Relaxed surfaces of EuO (Fm-3m)

Miller indices refer to the conventional cell with roughly a = 5.1 Å. A slab's termination, or an adsorbate's site, needn't be the most stable one. Unless it was free, the lattice is the bulk crystal's, which may come from another functional.

A (100) slab (3 Eu and 3 O atoms, net moment 20.9 μB), relaxed in RPBE:
6
Lattice="3.6304 0 0 0 3.6304 0 0 0 20.5941" pbc="T T F"
Eu 0 0 7.726
O 1.815 1.815 7.844
O 0 0 10.297
Eu 1.815 1.815 10.297
O 1.815 1.815 12.75
Eu 0 0 12.868

A (100) slab with N added as an adsorbate (6 Eu, 1 N and 6 O atoms, net moment 40.9 μB), relaxed in RPBE with the first 8 atoms held:
13
Lattice="3.6304 3.6304 0 -3.6304 3.6304 0 0 0 20.5941" pbc="T T F"
Eu 0 0 6.476
Eu 0 3.63 6.476
O -1.815 1.815 6.594
O 1.815 1.815 6.594
O 0 0 9.047
Eu -1.815 1.815 9.047
Eu 1.815 1.815 9.047
O 0 3.63 9.047
O -1.815 1.815 11.296
O -1.815 5.445 11.549
Eu 0 0 11.946
Eu 0 3.631 11.946
N -1.815 1.815 12.81
